Relaxed structures: F-43m YPtSb(110) on P-4m2 Si3Ge(112) [diamond structure (110)]

3 cells of YPtSb(110) on 2 of Si3Ge(112), with [1-1-2] along [11-1]; the film is strained by −3.6% and −3.8% in the plane and +3.4% along its normal. The learned potential PET-MAD placed the film on the substrate, for up to three pairs of terminations. DFT then relaxed up to 6 Å on each side of the interface, with the rest of the substrate held and the rest of the film rigid, and the same atoms of each slab alone.

The interface (24 Ge, 8 H, 30 Pt, 30 Sb, 72 Si and 30 Y atoms), relaxed in r2SCAN+rVV10:
194
Lattice="0 7.7543 0 -10.9406 0 0 0 0 60.48" pbc="T T F"
H -10.412 3.796 6.938
H -4.942 3.796 6.938
H -7.316 5.804 6.922
H -1.846 5.804 6.922
H -7.36 1.839 6.952
H -1.89 1.839 6.952
H -10.456 7.722 6.965
H -4.986 7.722 6.965
Si -9.533 3.798 8.146
Si -4.063 3.798 8.146
Si -8.218 1.865 8.179
Si -2.747 1.865 8.179
Ge -8.224 5.775 8.162
Ge -2.754 5.775 8.162
Si -9.588 7.719 8.181
Si -4.117 7.719 8.181
Si -6.826 1.853 10.066
Si -1.355 1.853 10.066
Ge -10.935 3.818 10.074
Ge -5.465 3.818 10.074
Si -6.844 5.774 10.101
Si -1.374 5.774 10.101
Si -5.474 7.686 10.093
Si -0.004 7.686 10.093
Ge -8.206 1.874 12.017
Ge -2.736 1.874 12.017
Si -9.575 3.836 12.04
Si -4.104 3.836 12.04
Si -8.204 5.747 12.022
Si -2.733 5.747 12.022
Si -9.567 7.663 11.998
Si -4.096 7.663 11.998
Si -6.838 5.724 13.935
Si -1.368 5.724 13.935
Si -6.838 1.885 13.973
Si -1.368 1.885 13.973
Si -5.47 3.805 13.954
Si 0 3.805 13.954
Ge -5.47 7.682 13.954
Ge 0 7.682 13.954
Si -8.205 1.875 15.893
Si -2.735 1.875 15.893
Si -9.573 3.794 15.873
Si -4.103 3.794 15.873
Ge -8.205 5.752 15.893
Ge -2.735 5.752 15.893
Si -9.573 7.71 15.912
Si -4.103 7.71 15.912
Si -6.838 1.865 17.812
Si -1.368 1.865 17.812
Ge -5.47 3.823 17.831
Ge 0 3.823 17.831
Si -5.47 7.7 17.831
Si 0 7.7 17.831
Si -6.838 5.781 17.851
Si -1.368 5.781 17.851
Ge -8.205 1.893 19.77
Ge -2.735 1.893 19.77
Si -9.573 3.851 19.789
Si -4.103 3.851 19.789
Si -8.205 5.77 19.77
Si -2.735 5.77 19.77
Si -9.573 7.69 19.751
Si -4.103 7.69 19.751
Si -6.838 1.922 21.728
Si -1.368 1.922 21.728
Si -5.47 3.841 21.708
Si 0 3.841 21.708
Si -6.838 5.76 21.689
Si -1.368 5.76 21.689
Ge -5.47 7.718 21.708
Ge 0 7.718 21.708
Si -8.205 1.911 23.647
Si -2.735 1.911 23.647
Si -9.573 3.831 23.628
Si -4.103 3.831 23.628
Ge -8.205 5.789 23.647
Ge -2.735 5.789 23.647
Si -9.573 7.746 23.666
Si -4.103 7.746 23.666
Ge -5.556 3.851 25.54
Si -1.217 5.765 25.512
Si -5.564 7.744 25.512
Si -6.929 1.903 25.641
Si -1.332 1.888 25.553
Ge -10.837 3.783 25.642
Si -10.884 7.747 25.637
Si -6.922 5.82 25.661
Si -2.716 5.753 27.242
Si -4.006 7.665 27.206
Ge -2.786 1.93 27.439
Si -4.144 3.875 27.413
Si -8.338 5.811 27.628
Si -9.641 0.03 27.693
Si -9.607 3.849 27.736
Ge -8.071 1.893 27.814
Ge -5.073 7.325 29.234
Si -6.725 5.629 29.341
Si -1.831 5.812 29.373
Si -1.552 2.16 29.472
Si -5.155 3.871 29.52
Ge -0.277 0.115 29.596
Si -0.143 4.047 29.629
Si -6.375 1.71 29.724
Pt -3.749 5.661 30.84
Y -7.932 3.705 31.623
Y -4.216 0.811 31.84
Sb -2.513 3.425 31.827
Sb -9.814 1.02 31.944
Pt -7.058 1.11 31.947
Pt -10.651 3.664 31.955
Y -0.92 6.205 32.008
Sb -6.29 6.263 31.962
Y -4.271 5.028 34.093
Sb -6.194 2.328 34.223
Pt -3.483 2.372 34.233
Sb -9.814 4.883 34.248
Pt -7.08 4.881 34.204
Y -0.69 2.36 34.301
Pt -10.725 7.489 34.279
Y -7.991 7.522 34.315
Sb -2.543 7.527 34.374
Sb -9.845 1.021 36.648
Pt -7.107 1.024 36.648
Y -4.337 1.07 36.648
Pt -10.754 3.609 36.648
Sb -2.552 3.605 36.648
Y -7.984 3.654 36.648
Sb -6.199 6.19 36.648
Pt -3.461 6.194 36.648
Y -0.69 6.239 36.648
Sb -6.199 2.313 39.048
Pt -3.461 2.317 39.049
Y -0.69 2.362 39.049
Sb -9.845 4.898 39.048
Pt -7.107 4.901 39.049
Y -4.337 4.947 39.049
Pt -10.754 7.486 39.049
Y -7.984 7.532 39.049
Sb -2.552 7.483 39.048
Sb -9.845 1.021 41.448
Pt -7.107 1.024 41.449
Y -4.337 1.07 41.449
Pt -10.754 3.609 41.449
Sb -2.552 3.605 41.448
Y -7.984 3.654 41.449
Sb -6.199 6.19 41.448
Pt -3.461 6.194 41.449
Y -0.69 6.239 41.449
Sb -6.199 2.313 43.849
Pt -3.461 2.317 43.849
Y -0.69 2.362 43.849
Sb -9.845 4.898 43.849
Pt -7.107 4.901 43.849
Y -4.337 4.947 43.849
Pt -10.754 7.486 43.849
Y -7.984 7.532 43.849
Sb -2.552 7.483 43.849
Sb -9.845 1.021 46.249
Pt -7.107 1.024 46.25
Y -4.337 1.07 46.25
Pt -10.754 3.609 46.25
Sb -2.552 3.605 46.249
Y -7.984 3.654 46.25
Sb -6.199 6.19 46.249
Pt -3.461 6.194 46.25
Y -0.69 6.239 46.25
Sb -6.199 2.313 48.649
Sb -9.845 4.898 48.649
Sb -2.552 7.483 48.649
Pt -3.461 2.317 48.65
Y -0.69 2.362 48.65
Pt -7.107 4.901 48.65
Y -4.337 4.947 48.65
Pt -10.754 7.486 48.65
Y -7.984 7.532 48.65
Sb -9.84 1.03 51.039
Y -4.347 1.054 51.029
Y -7.994 3.639 51.029
Sb -2.546 3.615 51.039
Sb -6.193 6.199 51.039
Y -0.7 6.223 51.029
Pt -7.126 0.994 51.064
Pt -10.773 3.579 51.064
Pt -3.479 6.163 51.064
Pt -3.491 2.278 53.263
Pt -7.138 4.863 53.263
Pt -10.785 7.448 53.263
Y -0.689 2.37 53.465
Y -4.335 4.955 53.465
Y -7.982 7.54 53.465
Sb -6.204 2.311 53.568
Sb -9.851 4.896 53.568
Sb -2.557 7.481 53.568

The strained slab of F-43m YPtSb(110) alone (30 Pt, 30 Sb and 30 Y atoms), relaxed in r2SCAN+rVV10:
90
Lattice="0 7.7543 0 -10.9406 0 0 0 0 35.84" pbc="T T F"
Sb -9.862 1.006 6.963
Sb -2.569 3.591 6.963
Sb -6.215 6.175 6.963
Y -4.341 1.074 7.134
Y -7.988 3.659 7.134
Y -0.694 6.243 7.134
Pt -7.119 1.016 7.34
Pt -10.766 3.6 7.34
Pt -3.472 6.185 7.34
Sb -6.185 2.342 9.517
Pt -3.491 2.284 9.53
Y -0.695 2.363 9.52
Sb -9.832 4.927 9.517
Pt -7.138 4.868 9.531
Y -4.342 4.948 9.52
Pt -10.785 7.453 9.531
Y -7.989 7.533 9.52
Sb -2.538 7.512 9.517
Sb -9.847 1.027 11.918
Pt -7.109 1.031 11.919
Y -4.338 1.076 11.919
Pt -10.756 3.615 11.919
Sb -2.553 3.612 11.918
Y -7.985 3.661 11.919
Sb -6.2 6.197 11.918
Pt -3.462 6.2 11.919
Y -0.692 6.246 11.919
Sb -6.2 2.32 14.319
Pt -3.462 2.323 14.319
Y -0.692 2.368 14.319
Sb -9.847 4.904 14.319
Pt -7.109 4.908 14.319
Y -4.338 4.953 14.319
Pt -10.756 7.493 14.319
Y -7.985 7.538 14.319
Sb -2.553 7.489 14.319
Sb -9.847 1.027 16.719
Pt -7.109 1.031 16.72
Y -4.338 1.076 16.72
Pt -10.756 3.615 16.72
Sb -2.553 3.612 16.719
Y -7.985 3.661 16.72
Sb -6.2 6.197 16.719
Pt -3.462 6.2 16.72
Y -0.692 6.246 16.72
Sb -6.2 2.32 19.119
Pt -3.462 2.323 19.12
Y -0.692 2.368 19.12
Sb -9.847 4.904 19.119
Pt -7.109 4.908 19.12
Y -4.338 4.953 19.12
Pt -10.756 7.493 19.12
Y -7.985 7.538 19.12
Sb -2.553 7.489 19.119
Sb -9.847 1.027 21.52
Pt -7.109 1.031 21.52
Y -4.338 1.076 21.52
Pt -10.756 3.615 21.52
Sb -2.553 3.612 21.52
Y -7.985 3.661 21.52
Sb -6.2 6.197 21.52
Pt -3.462 6.2 21.52
Y -0.692 6.246 21.52
Sb -6.2 2.32 23.92
Pt -3.462 2.323 23.921
Y -0.692 2.368 23.921
Sb -9.847 4.904 23.92
Pt -7.109 4.908 23.921
Y -4.338 4.953 23.921
Pt -10.756 7.493 23.921
Y -7.985 7.538 23.921
Sb -2.553 7.489 23.92
Sb -9.841 1.036 26.309
Pt -7.128 1 26.335
Y -4.348 1.06 26.3
Pt -10.774 3.585 26.335
Y -7.995 3.645 26.3
Sb -2.548 3.621 26.309
Sb -6.194 6.206 26.309
Pt -3.481 6.17 26.335
Y -0.701 6.23 26.3
Pt -3.493 2.285 28.534
Pt -7.14 4.87 28.534
Pt -10.786 7.454 28.534
Y -0.69 2.377 28.736
Y -4.337 4.961 28.736
Y -7.984 7.546 28.736
Sb -6.206 2.318 28.839
Sb -9.852 4.903 28.839
Sb -2.559 7.487 28.839
